Relaxed structures from a DFT study of cyclo[CH2CH2CH2CH2CH] adsorbed on Al-terminated θ-CuAl2(001)

They can include metastable forms and reference structures, such as a clean host or a free molecule. Learned potentials proposed many of the starting structures, and made any amorphous part.

A slab (Al64C5Cu24H9), relaxed in rev-vdW-DF2 with the first 48 atoms held:
102
Lattice="12.0884 0 0 0 12.0884 0 0 0 25" pbc="T T F"
Al 3.979 0.957 6
Al 10.023 0.957 6
Al 0.957 2.065 6
Al 7.001 2.065 6
Al 5.088 3.979 6
Al 11.132 3.979 6
Al 2.065 5.088 6
Al 8.11 5.088 6
Al 3.979 7.001 6
Al 10.023 7.001 6
Al 0.957 8.11 6
Al 7.001 8.11 6
Al 5.088 10.023 6
Al 11.132 10.023 6
Al 2.065 11.132 6
Al 8.11 11.132 6
Cu 0 0 7.218
Cu 6.044 0 7.218
Cu 3.022 3.022 7.218
Cu 9.066 3.022 7.218
Cu 0 6.044 7.218
Cu 6.044 6.044 7.218
Cu 3.022 9.066 7.218
Cu 9.066 9.066 7.218
Al 2.065 0.957 8.435
Al 8.11 0.957 8.435
Al 5.088 2.065 8.435
Al 11.132 2.065 8.435
Al 0.957 3.979 8.435
Al 7.001 3.979 8.435
Al 3.979 5.088 8.435
Al 10.023 5.088 8.435
Al 2.065 7.001 8.435
Al 8.11 7.001 8.435
Al 5.088 8.11 8.435
Al 11.132 8.11 8.435
Al 0.957 10.023 8.435
Al 7.001 10.023 8.435
Al 3.979 11.132 8.435
Al 10.023 11.132 8.435
Cu 0 0 9.653
Cu 6.044 0 9.653
Cu 3.022 3.022 9.653
Cu 9.066 3.022 9.653
Cu 0 6.044 9.653
Cu 6.044 6.044 9.653
Cu 3.022 9.066 9.653
Cu 9.066 9.066 9.653
Al 10.013 0.944 10.818
Al 3.974 0.956 10.812
Al 0.949 2.09 10.809
Al 6.985 2.079 10.813
Al 5.087 3.981 10.844
Al 11.146 3.978 10.817
Al 2.07 5.119 10.781
Al 8.116 5.095 10.81
Al 3.954 7.001 10.775
Al 10.011 6.988 10.807
Al 6.978 8.115 10.813
Al 5.087 10.005 10.821
Al 11.165 9.987 10.789
Al 8.119 11.139 10.823
Al 2.083 11.151 10.801
Al 0.989 8.077 10.892
Cu 0.005 0.025 12.114
Cu 9.074 3.018 12.124
Cu 3.034 3.052 12.129
Cu 6.029 6.032 12.124
Cu 0.018 6.069 12.147
Cu 2.996 9.053 12.145
Cu 9.043 9.062 12.119
Cu 6.047 12.076 12.128
Al 3.777 5.304 12.988
Al 8.159 0.907 13.091
Al 2.101 0.955 13.096
Al 5.123 2.086 13.108
Al 11.189 2.127 13.09
Al 6.978 3.939 13.104
Al 0.952 3.99 13.1
Al 9.999 5.114 13.1
Al 8.126 6.96 13.096
Al 5.055 8.089 13.12
Al 11.126 8.166 13.079
Al 6.922 9.944 13.086
Al 0.897 10.03 13.064
Al 10.019 11.137 13.099
Al 3.94 11.164 13.097
Al 1.878 7.192 13.552
H 1.634 4.566 15.538
C 1.738 7.455 15.568
H 11.973 6.225 15.738
H 3.965 7.561 15.674
H 1.381 8.489 15.715
H 3.835 5.194 15.92
C 0.822 6.443 16.279
C 3.092 7.236 16.275
C 1.704 5.196 16.449
C 3.151 5.724 16.606
H 3.13 7.83 17.206
H 1.384 4.558 17.285
H 0.533 6.831 17.275
H 3.538 5.556 17.622

A slab (Al64C5Cu24H9), relaxed in rev-vdW-DF2 with the first 48 atoms held:
102
Lattice="12.0884 0 0 0 12.0884 0 0 0 25" pbc="T T F"
Al 3.979 0.957 6
Al 10.023 0.957 6
Al 0.957 2.065 6
Al 7.001 2.065 6
Al 5.088 3.979 6
Al 11.132 3.979 6
Al 2.065 5.088 6
Al 8.11 5.088 6
Al 3.979 7.001 6
Al 10.023 7.001 6
Al 0.957 8.11 6
Al 7.001 8.11 6
Al 5.088 10.023 6
Al 11.132 10.023 6
Al 2.065 11.132 6
Al 8.11 11.132 6
Cu 0 0 7.218
Cu 6.044 0 7.218
Cu 3.022 3.022 7.218
Cu 9.066 3.022 7.218
Cu 0 6.044 7.218
Cu 6.044 6.044 7.218
Cu 3.022 9.066 7.218
Cu 9.066 9.066 7.218
Al 2.065 0.957 8.435
Al 8.11 0.957 8.435
Al 5.088 2.065 8.435
Al 11.132 2.065 8.435
Al 0.957 3.979 8.435
Al 7.001 3.979 8.435
Al 3.979 5.088 8.435
Al 10.023 5.088 8.435
Al 2.065 7.001 8.435
Al 8.11 7.001 8.435
Al 5.088 8.11 8.435
Al 11.132 8.11 8.435
Al 0.957 10.023 8.435
Al 7.001 10.023 8.435
Al 3.979 11.132 8.435
Al 10.023 11.132 8.435
Cu 0 0 9.653
Cu 6.044 0 9.653
Cu 3.022 3.022 9.653
Cu 9.066 3.022 9.653
Cu 0 6.044 9.653
Cu 6.044 6.044 9.653
Cu 3.022 9.066 9.653
Cu 9.066 9.066 9.653
Al 3.978 0.941 10.819
Al 9.991 0.924 10.792
Al 0.945 2.075 10.82
Al 6.987 2.082 10.804
Al 5.094 3.975 10.811
Al 11.14 3.969 10.822
Al 2.082 5.104 10.812
Al 8.116 5.11 10.811
Al 3.983 7.005 10.847
Al 10.006 7 10.818
Al 0.953 8.117 10.811
Al 6.997 8.138 10.784
Al 5.116 10.02 10.785
Al 11.147 10.009 10.804
Al 2.088 11.138 10.812
Al 8.081 11.104 10.885
Cu 3.019 3.012 12.125
Cu 9.063 3.045 12.117
Cu 12.078 6.042 12.126
Cu 6.033 6.064 12.127
Cu 3.043 9.055 12.128
Cu 9.052 9.091 12.139
Cu 0.021 12.085 12.117
Cu 6.068 12.076 12.143
Al 5.288 8.308 13.008
Al 2.134 0.89 13.088
Al 8.167 0.964 13.074
Al 5.121 2.096 13.098
Al 11.141 2.074 13.099
Al 0.911 3.933 13.091
Al 6.966 3.969 13.098
Al 3.941 5.109 13.105
Al 9.952 5.16 13.088
Al 2.087 6.963 13.105
Al 8.1 7.025 13.115
Al 11.159 8.144 13.096
Al 0.945 9.986 13.097
Al 3.998 11.125 13.111
Al 10.029 11.185 13.077
Al 7.187 10.216 13.522
H 7.826 8.157 15.446
C 7.313 10.308 15.539
H 5.088 10.618 15.502
H 7.94 11.177 15.8
C 7.94 9.025 16.138
C 5.919 10.447 16.219
H 5.285 8.368 16.328
H 9.022 9.127 16.316
H 5.907 11.313 16.902
C 5.708 9.139 16.999
C 7.127 8.727 17.405
H 7.202 7.678 17.73
H 5.018 9.25 17.848
H 7.48 9.363 18.235

A slab (Al64C5Cu24H9), relaxed in rev-vdW-DF2 with the first 48 atoms held:
102
Lattice="12.0884 0 0 0 12.0884 0 0 0 25" pbc="T T F"
Al 3.979 0.957 6
Al 10.023 0.957 6
Al 0.957 2.065 6
Al 7.001 2.065 6
Al 5.088 3.979 6
Al 11.132 3.979 6
Al 2.065 5.088 6
Al 8.11 5.088 6
Al 3.979 7.001 6
Al 10.023 7.001 6
Al 0.957 8.11 6
Al 7.001 8.11 6
Al 5.088 10.023 6
Al 11.132 10.023 6
Al 2.065 11.132 6
Al 8.11 11.132 6
Cu 0 0 7.218
Cu 6.044 0 7.218
Cu 3.022 3.022 7.218
Cu 9.066 3.022 7.218
Cu 0 6.044 7.218
Cu 6.044 6.044 7.218
Cu 3.022 9.066 7.218
Cu 9.066 9.066 7.218
Al 2.065 0.957 8.435
Al 8.11 0.957 8.435
Al 5.088 2.065 8.435
Al 11.132 2.065 8.435
Al 0.957 3.979 8.435
Al 7.001 3.979 8.435
Al 3.979 5.088 8.435
Al 10.023 5.088 8.435
Al 2.065 7.001 8.435
Al 8.11 7.001 8.435
Al 5.088 8.11 8.435
Al 11.132 8.11 8.435
Al 0.957 10.023 8.435
Al 7.001 10.023 8.435
Al 3.979 11.132 8.435
Al 10.023 11.132 8.435
Cu 0 0 9.653
Cu 6.044 0 9.653
Cu 3.022 3.022 9.653
Cu 9.066 3.022 9.653
Cu 0 6.044 9.653
Cu 6.044 6.044 9.653
Cu 3.022 9.066 9.653
Cu 9.066 9.066 9.653
Al 10.015 0.946 10.821
Al 3.972 0.953 10.811
Al 0.95 2.087 10.811
Al 6.985 2.081 10.812
Al 5.084 3.983 10.846
Al 11.149 3.977 10.818
Al 2.069 5.116 10.785
Al 8.114 5.094 10.811
Al 3.951 6.997 10.783
Al 10.008 6.987 10.804
Al 6.978 8.116 10.811
Al 5.088 10.007 10.819
Al 11.164 9.99 10.792
Al 2.08 11.148 10.804
Al 8.12 11.14 10.821
Al 0.985 8.081 10.884
Cu 0.004 0.021 12.117
Cu 3.033 3.043 12.128
Cu 9.076 3.019 12.125
Cu 6.026 6.032 12.127
Cu 0.015 6.067 12.14
Cu 2.998 9.054 12.142
Cu 9.044 9.063 12.117
Cu 6.047 12.078 12.125
Al 3.781 5.288 13.006
Al 2.1 0.948 13.098
Al 8.155 0.911 13.091
Al 5.125 2.087 13.105
Al 11.199 2.134 13.089
Al 6.979 3.94 13.104
Al 0.963 3.997 13.112
Al 9.996 5.121 13.097
Al 8.122 6.964 13.097
Al 5.067 8.101 13.111
Al 11.125 8.162 13.077
Al 0.9 10.028 13.074
Al 6.931 9.954 13.088
Al 10.014 11.141 13.099
Al 3.945 11.162 13.098
Al 1.878 7.193 13.521
H 1.365 5.096 15.438
C 1.763 7.272 15.54
H 3.962 7.73 15.478
H 1.088 8.101 15.809
C 1.221 5.951 16.14
C 3.154 7.492 16.203
H 3.917 5.456 16.267
H 0.14 5.992 16.345
H 3.12 8.347 16.9
C 3.461 6.189 16.959
C 2.079 5.685 17.386
H 2.075 4.629 17.696
H 4.16 6.332 17.796
H 1.706 6.286 18.233

A slab (Al64C5Cu24H9), relaxed in rev-vdW-DF2 with the first 48 atoms held:
102
Lattice="12.0884 0 0 0 12.0884 0 0 0 25" pbc="T T F"
Al 3.979 0.957 6
Al 10.023 0.957 6
Al 0.957 2.065 6
Al 7.001 2.065 6
Al 5.088 3.979 6
Al 11.132 3.979 6
Al 2.065 5.088 6
Al 8.11 5.088 6
Al 3.979 7.001 6
Al 10.023 7.001 6
Al 0.957 8.11 6
Al 7.001 8.11 6
Al 5.088 10.023 6
Al 11.132 10.023 6
Al 2.065 11.132 6
Al 8.11 11.132 6
Cu 0 0 7.218
Cu 6.044 0 7.218
Cu 3.022 3.022 7.218
Cu 9.066 3.022 7.218
Cu 0 6.044 7.218
Cu 6.044 6.044 7.218
Cu 3.022 9.066 7.218
Cu 9.066 9.066 7.218
Al 2.065 0.957 8.435
Al 8.11 0.957 8.435
Al 5.088 2.065 8.435
Al 11.132 2.065 8.435
Al 0.957 3.979 8.435
Al 7.001 3.979 8.435
Al 3.979 5.088 8.435
Al 10.023 5.088 8.435
Al 2.065 7.001 8.435
Al 8.11 7.001 8.435
Al 5.088 8.11 8.435
Al 11.132 8.11 8.435
Al 0.957 10.023 8.435
Al 7.001 10.023 8.435
Al 3.979 11.132 8.435
Al 10.023 11.132 8.435
Cu 0 0 9.653
Cu 6.044 0 9.653
Cu 3.022 3.022 9.653
Cu 9.066 3.022 9.653
Cu 0 6.044 9.653
Cu 6.044 6.044 9.653
Cu 3.022 9.066 9.653
Cu 9.066 9.066 9.653
Al 3.963 0.943 10.804
Al 9.995 0.953 10.785
Al 0.934 2.072 10.812
Al 5.12 3.946 10.792
Al 11.132 3.963 10.819
Al 2.076 5.096 10.82
Al 8.124 5.104 10.804
Al 3.97 6.991 10.821
Al 10.016 6.998 10.811
Al 0.94 8.126 10.812
Al 6.994 8.132 10.811
Al 5.104 10.022 10.818
Al 11.127 10.028 10.847
Al 2.069 11.139 10.811
Al 8.113 11.16 10.785
Al 7.029 2.037 10.885
Cu 6.058 0.024 12.139
Cu 3 3.019 12.117
Cu 9.041 3.01 12.143
Cu 0.003 6.035 12.125
Cu 6.047 6.067 12.117
Cu 3.032 9.063 12.125
Cu 9.077 9.087 12.127
Cu 12.067 12.077 12.128
Al 9.822 11.33 13.009
Al 2.076 0.92 13.098
Al 5.08 2.119 13.077
Al 11.112 2.059 13.112
Al 0.887 3.912 13.088
Al 6.943 3.985 13.074
Al 3.97 5.095 13.099
Al 9.989 5.117 13.098
Al 2.112 6.955 13.091
Al 8.145 6.991 13.098
Al 11.169 8.131 13.105
Al 5.157 8.181 13.088
Al 0.934 9.985 13.104
Al 7.009 10.046 13.115
Al 3.951 11.166 13.096
Al 7.922 1.149 13.524
C 7.791 1.241 15.54
H 10.019 1.533 15.507
H 7.291 11.175 15.458
H 7.165 2.11 15.8
C 7.162 12.048 16.14
C 9.184 1.38 16.224
H 6.077 0.058 16.303
H 9.813 11.39 16.372
H 9.2 2.258 16.891
C 9.383 0.083 17.026
C 7.959 11.766 17.422
H 7.88 10.722 17.76
H 10.063 0.207 17.882
H 7.597 0.326 18.238

A slab (Al64C5Cu24H9), relaxed in rev-vdW-DF2 with the first 48 atoms held:
102
Lattice="12.0884 0 0 0 12.0884 0 0 0 25" pbc="T T F"
Al 3.979 0.957 6
Al 10.023 0.957 6
Al 0.957 2.065 6
Al 7.001 2.065 6
Al 5.088 3.979 6
Al 11.132 3.979 6
Al 2.065 5.088 6
Al 8.11 5.088 6
Al 3.979 7.001 6
Al 10.023 7.001 6
Al 0.957 8.11 6
Al 7.001 8.11 6
Al 5.088 10.023 6
Al 11.132 10.023 6
Al 2.065 11.132 6
Al 8.11 11.132 6
Cu 0 0 7.218
Cu 6.044 0 7.218
Cu 3.022 3.022 7.218
Cu 9.066 3.022 7.218
Cu 0 6.044 7.218
Cu 6.044 6.044 7.218
Cu 3.022 9.066 7.218
Cu 9.066 9.066 7.218
Al 2.065 0.957 8.435
Al 8.11 0.957 8.435
Al 5.088 2.065 8.435
Al 11.132 2.065 8.435
Al 0.957 3.979 8.435
Al 7.001 3.979 8.435
Al 3.979 5.088 8.435
Al 10.023 5.088 8.435
Al 2.065 7.001 8.435
Al 8.11 7.001 8.435
Al 5.088 8.11 8.435
Al 11.132 8.11 8.435
Al 0.957 10.023 8.435
Al 7.001 10.023 8.435
Al 3.979 11.132 8.435
Al 10.023 11.132 8.435
Cu 0 0 9.653
Cu 6.044 0 9.653
Cu 3.022 3.022 9.653
Cu 9.066 3.022 9.653
Cu 0 6.044 9.653
Cu 6.044 6.044 9.653
Cu 3.022 9.066 9.653
Cu 9.066 9.066 9.653
Al 3.978 0.942 10.82
Al 9.986 0.924 10.784
Al 0.942 2.075 10.817
Al 6.983 2.084 10.8
Al 5.092 3.979 10.811
Al 11.139 3.967 10.822
Al 2.083 5.106 10.811
Al 8.114 5.112 10.813
Al 10.006 7.001 10.819
Al 0.958 8.114 10.81
Al 6.999 8.136 10.771
Al 5.116 10.022 10.777
Al 11.152 10.003 10.799
Al 2.09 11.137 10.814
Al 3.986 7.009 10.855
Al 8.076 11.099 10.88
Cu 3.018 3.014 12.124
Cu 9.06 3.05 12.118
Cu 12.079 6.037 12.125
Cu 6.03 6.075 12.13
Cu 3.056 9.055 12.134
Cu 9.053 9.092 12.146
Cu 0.021 12.081 12.117
Cu 6.07 12.074 12.145
Al 5.339 8.356 13.005
Al 10.023 11.194 13.049
Al 2.123 0.902 13.091
Al 8.165 0.97 13.059
Al 5.117 2.093 13.099
Al 11.132 2.067 13.1
Al 0.906 3.926 13.088
Al 6.957 3.972 13.096
Al 3.938 5.112 13.106
Al 9.953 5.163 13.089
Al 2.084 6.965 13.109
Al 8.098 7.028 13.114
Al 11.167 8.138 13.092
Al 0.95 9.981 13.096
Al 3.991 11.139 13.108
Al 7.255 10.272 13.586
C 7.225 10.407 15.617
H 10.123 10.999 15.598
H 7.379 8.182 15.749
H 9.716 8.723 15.672
H 8.186 0.325 15.798
H 6.153 10.616 15.797
C 7.655 9.097 16.306
C 8.112 11.443 16.324
C 9.182 9.23 16.494
C 9.478 10.752 16.469
H 7.162 9.015 17.293
H 7.7 11.663 17.328
H 9.52 8.756 17.427
H 10.03 11.098 17.355
